Relaxed structures from a DFT study of HCl adsorbed on Al-terminated θ-CuAl2(001) precovered with 9.6 Cl per nm²

They can include metastable forms and reference structures, such as a clean host or a free molecule. Learned potentials proposed many of the starting structures, and made any amorphous part.

A slab (Al64Cl15Cu24H), relaxed in rev-vdW-DF2 with the first 48 atoms held:
104
Lattice="12.0884 0 0 0 12.0884 0 0 0 25" pbc="T T F"
Al 3.979 0.957 6
Al 10.023 0.957 6
Al 0.957 2.065 6
Al 7.001 2.065 6
Al 5.088 3.979 6
Al 11.132 3.979 6
Al 2.065 5.088 6
Al 8.11 5.088 6
Al 3.979 7.001 6
Al 10.023 7.001 6
Al 0.957 8.11 6
Al 7.001 8.11 6
Al 5.088 10.023 6
Al 11.132 10.023 6
Al 2.065 11.132 6
Al 8.11 11.132 6
Cu 0 0 7.218
Cu 6.044 0 7.218
Cu 3.022 3.022 7.218
Cu 9.066 3.022 7.218
Cu 0 6.044 7.218
Cu 6.044 6.044 7.218
Cu 3.022 9.066 7.218
Cu 9.066 9.066 7.218
Al 2.065 0.957 8.435
Al 8.11 0.957 8.435
Al 5.088 2.065 8.435
Al 11.132 2.065 8.435
Al 0.957 3.979 8.435
Al 7.001 3.979 8.435
Al 3.979 5.088 8.435
Al 10.023 5.088 8.435
Al 2.065 7.001 8.435
Al 8.11 7.001 8.435
Al 5.088 8.11 8.435
Al 11.132 8.11 8.435
Al 0.957 10.023 8.435
Al 7.001 10.023 8.435
Al 3.979 11.132 8.435
Al 10.023 11.132 8.435
Cu 0 0 9.653
Cu 6.044 0 9.653
Cu 3.022 3.022 9.653
Cu 9.066 3.022 9.653
Cu 0 6.044 9.653
Cu 6.044 6.044 9.653
Cu 3.022 9.066 9.653
Cu 9.066 9.066 9.653
Al 5.108 3.893 10.703
Al 11.232 3.88 10.684
Al 5.168 9.957 10.721
Al 3.951 0.94 10.827
Al 1.003 2.022 10.81
Al 8.152 5.126 10.848
Al 3.965 6.968 10.771
Al 11.166 10.023 10.778
Al 2.109 11.127 10.811
Al 8.089 11.134 10.825
Al 10 0.905 10.91
Al 7.054 1.925 10.857
Al 2.105 5.091 10.88
Al 10.044 7.063 10.903
Al 1.06 8.113 10.895
Al 7.036 8.059 10.89
Cu 5.902 11.984 12.031
Cu 0.061 0.03 12.139
Cu 3.015 2.965 12.14
Cu 5.984 5.92 12.102
Cu 3.243 9.067 12.053
Cu 9.058 2.962 12.156
Cu 0.129 6.127 12.161
Cu 9.042 9.152 12.37
Al 10.133 5.057 12.844
Al 6.827 3.709 12.879
Al 11.326 8.273 13.09
Al 11.156 2.139 13.168
Al 0.92 3.993 13.167
Al 1.215 10.083 13.155
Al 4.993 1.788 13.33
Al 7.776 7.198 13.381
Al 1.688 1.363 13.489
Al 4.354 4.512 13.453
Al 4.568 7.494 13.451
Al 4.333 10.748 13.472
Al 7.416 10.721 13.454
Al 10.625 10.812 13.527
Al 0.998 6.615 14.395
Al 8.529 2.383 14.547
Cl 9.205 5.909 14.723
Cl 8.125 0.19 15.028
Cl 2.544 10.704 14.985
Cl 6.263 7.137 15.131
Cl 5.837 10.102 15.075
Cl 2.962 7.389 15.189
Cl 4.78 1.075 15.356
Cl 10.555 2.314 15.468
Cl 0.931 4.683 15.467
Cl 1.553 1.553 15.621
Cl 4.227 4.419 15.585
Cl 11.724 7.793 15.647
Cl 11.077 11.032 15.657
Cl 7.418 3.395 16.063
H 9.581 9.779 16.618
Cl 8.588 9.002 16.989

A slab (Al64Cl15Cu24H), relaxed in rev-vdW-DF2 with the first 48 atoms held:
104
Lattice="12.0884 0 0 0 12.0884 0 0 0 25" pbc="T T F"
Al 3.979 0.957 6
Al 10.023 0.957 6
Al 0.957 2.065 6
Al 7.001 2.065 6
Al 5.088 3.979 6
Al 11.132 3.979 6
Al 2.065 5.088 6
Al 8.11 5.088 6
Al 3.979 7.001 6
Al 10.023 7.001 6
Al 0.957 8.11 6
Al 7.001 8.11 6
Al 5.088 10.023 6
Al 11.132 10.023 6
Al 2.065 11.132 6
Al 8.11 11.132 6
Cu 0 0 7.218
Cu 6.044 0 7.218
Cu 3.022 3.022 7.218
Cu 9.066 3.022 7.218
Cu 0 6.044 7.218
Cu 6.044 6.044 7.218
Cu 3.022 9.066 7.218
Cu 9.066 9.066 7.218
Al 2.065 0.957 8.435
Al 8.11 0.957 8.435
Al 5.088 2.065 8.435
Al 11.132 2.065 8.435
Al 0.957 3.979 8.435
Al 7.001 3.979 8.435
Al 3.979 5.088 8.435
Al 10.023 5.088 8.435
Al 2.065 7.001 8.435
Al 8.11 7.001 8.435
Al 5.088 8.11 8.435
Al 11.132 8.11 8.435
Al 0.957 10.023 8.435
Al 7.001 10.023 8.435
Al 3.979 11.132 8.435
Al 10.023 11.132 8.435
Cu 0 0 9.653
Cu 6.044 0 9.653
Cu 3.022 3.022 9.653
Cu 9.066 3.022 9.653
Cu 0 6.044 9.653
Cu 6.044 6.044 9.653
Cu 3.022 9.066 9.653
Cu 9.066 9.066 9.653
Al 5.115 3.887 10.712
Al 11.232 3.885 10.684
Al 5.182 9.957 10.72
Al 3.957 0.933 10.805
Al 0.997 2.02 10.801
Al 3.972 6.999 10.792
Al 11.172 10.02 10.753
Al 2.106 11.134 10.826
Al 8.093 11.135 10.817
Al 9.996 0.898 10.897
Al 7.042 1.943 10.901
Al 2.114 5.108 10.884
Al 8.114 5.09 10.882
Al 10.011 7.012 10.865
Al 7.038 8.05 10.893
Al 1.101 8.095 10.877
Cu 5.92 11.957 12.023
Cu 0.05 0.01 12.146
Cu 2.993 2.963 12.116
Cu 9.048 2.955 12.144
Cu 5.966 5.906 12.118
Cu 3.275 9.162 12.085
Cu 0.133 6.111 12.168
Cu 9.031 9.128 12.333
Al 10.131 5.045 12.855
Al 11.381 8.291 12.919
Al 11.182 2.156 13.128
Al 6.87 3.782 13.051
Al 5.029 1.857 13.178
Al 0.938 4.013 13.185
Al 1.241 10.099 13.217
Al 4.31 4.501 13.442
Al 7.788 7.174 13.383
Al 4.577 7.521 13.443
Al 7.391 10.65 13.443
Al 1.671 1.366 13.473
Al 10.609 10.755 13.512
Al 4.306 10.915 13.627
Al 8.634 2.176 14.399
Al 0.851 6.697 14.521
Cl 9.343 6.035 14.736
Cl 8.006 0.145 15.102
Cl 4.63 0.854 15.132
Cl 6.286 7.03 15.139
Cl 2.995 7.253 15.119
Cl 5.821 9.977 15.075
Cl 2.455 10.541 15.124
Cl 10.532 2.268 15.498
Cl 0.888 4.664 15.451
Cl 1.531 1.505 15.61
Cl 7.355 3.504 15.58
Cl 4.18 4.256 15.574
Cl 10.995 10.988 15.642
Cl 11.938 7.785 16.076
H 9.571 9.658 16.62
Cl 8.552 8.934 17.023

A slab (Al64Cl15Cu24H), relaxed in rev-vdW-DF2 with the first 48 atoms held:
104
Lattice="12.0884 0 0 0 12.0884 0 0 0 25" pbc="T T F"
Al 3.979 0.957 6
Al 10.023 0.957 6
Al 0.957 2.065 6
Al 7.001 2.065 6
Al 5.088 3.979 6
Al 11.132 3.979 6
Al 2.065 5.088 6
Al 8.11 5.088 6
Al 3.979 7.001 6
Al 10.023 7.001 6
Al 0.957 8.11 6
Al 7.001 8.11 6
Al 5.088 10.023 6
Al 11.132 10.023 6
Al 2.065 11.132 6
Al 8.11 11.132 6
Cu 0 0 7.218
Cu 6.044 0 7.218
Cu 3.022 3.022 7.218
Cu 9.066 3.022 7.218
Cu 0 6.044 7.218
Cu 6.044 6.044 7.218
Cu 3.022 9.066 7.218
Cu 9.066 9.066 7.218
Al 2.065 0.957 8.435
Al 8.11 0.957 8.435
Al 5.088 2.065 8.435
Al 11.132 2.065 8.435
Al 0.957 3.979 8.435
Al 7.001 3.979 8.435
Al 3.979 5.088 8.435
Al 10.023 5.088 8.435
Al 2.065 7.001 8.435
Al 8.11 7.001 8.435
Al 5.088 8.11 8.435
Al 11.132 8.11 8.435
Al 0.957 10.023 8.435
Al 7.001 10.023 8.435
Al 3.979 11.132 8.435
Al 10.023 11.132 8.435
Cu 0 0 9.653
Cu 6.044 0 9.653
Cu 3.022 3.022 9.653
Cu 9.066 3.022 9.653
Cu 0 6.044 9.653
Cu 6.044 6.044 9.653
Cu 3.022 9.066 9.653
Cu 9.066 9.066 9.653
Al 5.11 3.859 10.694
Al 11.229 3.901 10.706
Al 3.943 6.955 10.742
Al 5.237 9.904 10.716
Al 3.976 0.964 10.833
Al 1.01 2.042 10.806
Al 9.995 7.009 10.829
Al 1.087 8.083 10.848
Al 11.164 10.048 10.764
Al 2.145 11.163 10.774
Al 8.108 11.152 10.817
Al 10.015 0.917 10.9
Al 7.058 1.936 10.918
Al 2.084 5.083 10.879
Al 8.079 5.092 10.873
Al 7.138 7.956 11.077
Cu 3.237 9.083 12.019
Cu 5.913 11.989 12.024
Cu 3.015 2.98 12.14
Cu 5.871 5.847 12.071
Cu 0.095 6.107 12.12
Cu 0.112 0.065 12.154
Cu 9.063 2.984 12.156
Cu 9.063 9.207 12.391
Al 10.047 5.142 12.836
Al 11.379 8.317 12.89
Al 6.856 3.764 13.042
Al 11.225 2.215 13.11
Al 1.282 10.118 13.131
Al 0.947 4.101 13.239
Al 5.018 1.797 13.329
Al 4.656 7.564 13.354
Al 4.348 10.737 13.405
Al 7.416 10.778 13.448
Al 1.701 1.447 13.539
Al 4.327 4.501 13.469
Al 10.687 10.842 13.525
Al 8.692 2.228 14.422
Al 0.908 6.957 14.42
Al 8.357 8.015 14.389
Cl 9.537 6.023 14.868
Cl 2.586 10.854 14.943
Cl 6.361 7.025 14.997
Cl 8.208 0.133 15.117
Cl 3.032 7.468 15.103
Cl 5.808 10.068 15.056
Cl 4.895 1.13 15.386
Cl 10.596 2.303 15.521
Cl 0.829 4.974 15.484
Cl 7.41 3.563 15.583
Cl 4.167 4.48 15.604
Cl 1.644 1.744 15.668
Cl 11.302 10.966 15.694
H 11.768 9.257 16.129
Cl 8.739 8.911 16.309
Cl 0.085 7.97 16.528

A slab (Al64Cl14Cu24), relaxed in rev-vdW-DF2 with the first 48 atoms held:
102
Lattice="12.0884 0 0 0 12.0884 0 0 0 25" pbc="T T F"
Al 3.979 0.957 6
Al 10.023 0.957 6
Al 0.957 2.065 6
Al 7.001 2.065 6
Al 5.088 3.979 6
Al 11.132 3.979 6
Al 2.065 5.088 6
Al 8.11 5.088 6
Al 3.979 7.001 6
Al 10.023 7.001 6
Al 0.957 8.11 6
Al 7.001 8.11 6
Al 5.088 10.023 6
Al 11.132 10.023 6
Al 2.065 11.132 6
Al 8.11 11.132 6
Cu 0 0 7.218
Cu 6.044 0 7.218
Cu 3.022 3.022 7.218
Cu 9.066 3.022 7.218
Cu 0 6.044 7.218
Cu 6.044 6.044 7.218
Cu 3.022 9.066 7.218
Cu 9.066 9.066 7.218
Al 2.065 0.957 8.435
Al 8.11 0.957 8.435
Al 5.088 2.065 8.435
Al 11.132 2.065 8.435
Al 0.957 3.979 8.435
Al 7.001 3.979 8.435
Al 3.979 5.088 8.435
Al 10.023 5.088 8.435
Al 2.065 7.001 8.435
Al 8.11 7.001 8.435
Al 5.088 8.11 8.435
Al 11.132 8.11 8.435
Al 0.957 10.023 8.435
Al 7.001 10.023 8.435
Al 3.979 11.132 8.435
Al 10.023 11.132 8.435
Cu 0 0 9.653
Cu 6.044 0 9.653
Cu 3.022 3.022 9.653
Cu 9.066 3.022 9.653
Cu 0 6.044 9.653
Cu 6.044 6.044 9.653
Cu 3.022 9.066 9.653
Cu 9.066 9.066 9.653
Al 5.114 3.885 10.712
Al 11.233 3.882 10.679
Al 5.178 9.957 10.717
Al 3.95 0.931 10.801
Al 0.995 2.016 10.803
Al 3.967 6.999 10.787
Al 11.164 10.024 10.762
Al 2.099 11.131 10.833
Al 8.093 11.137 10.81
Al 9.995 0.9 10.897
Al 7.041 1.942 10.902
Al 2.113 5.105 10.885
Al 8.114 5.089 10.885
Al 10.01 7.009 10.864
Al 1.097 8.099 10.875
Al 7.033 8.053 10.883
Cu 5.908 11.953 12.02
Cu 2.987 2.96 12.118
Cu 9.046 2.957 12.144
Cu 5.956 5.905 12.12
Cu 3.274 9.167 12.091
Cu 0.038 0.004 12.152
Cu 0.137 6.11 12.168
Cu 9.025 9.123 12.32
Al 10.144 5.037 12.855
Al 11.38 8.286 12.918
Al 6.866 3.784 13.048
Al 11.174 2.148 13.134
Al 5.028 1.858 13.17
Al 0.931 4.006 13.183
Al 1.234 10.098 13.229
Al 4.305 4.498 13.445
Al 7.789 7.155 13.358
Al 4.584 7.526 13.439
Al 7.389 10.659 13.429
Al 1.664 1.357 13.474
Al 10.595 10.742 13.529
Al 4.306 10.911 13.642
Al 8.627 2.192 14.4
Al 0.847 6.689 14.528
Cl 9.355 6.038 14.731
Cl 7.951 0.179 15.085
Cl 4.596 0.839 15.118
Cl 3.002 7.236 15.116
Cl 5.842 9.979 15.095
Cl 2.444 10.516 15.14
Cl 6.331 7.046 15.152
Cl 10.527 2.237 15.496
Cl 0.889 4.652 15.452
Cl 1.509 1.482 15.612
Cl 7.362 3.53 15.584
Cl 4.182 4.244 15.578
Cl 10.838 10.896 15.653
Cl 11.936 7.776 16.083
